Relaxed structures: KNbO3/KSbO3 on SrTiO3(001)

Each layer is strained to the substrate's lattice, and an alloy is one ordered cell. In a superlattice, the layers' middles were held while the interfaces relaxed.

Bulk KSbO3, strained in its (001) plane, started from a⁻a⁻c⁺ tilts (KSbO3), relaxed in r2SCAN:
{"group": "Pnma", "cell": {"a": 5.524, "b": 7.972, "c": 5.524}, "sites": [["K", "4c", 0, 0.75, 0.4998], ["O", "4c", 0, 0.25, 0], ["O", "8d", 0.2396, 0.5001, 0.7396], ["Sb", "4a", 0, 0, 0]]}
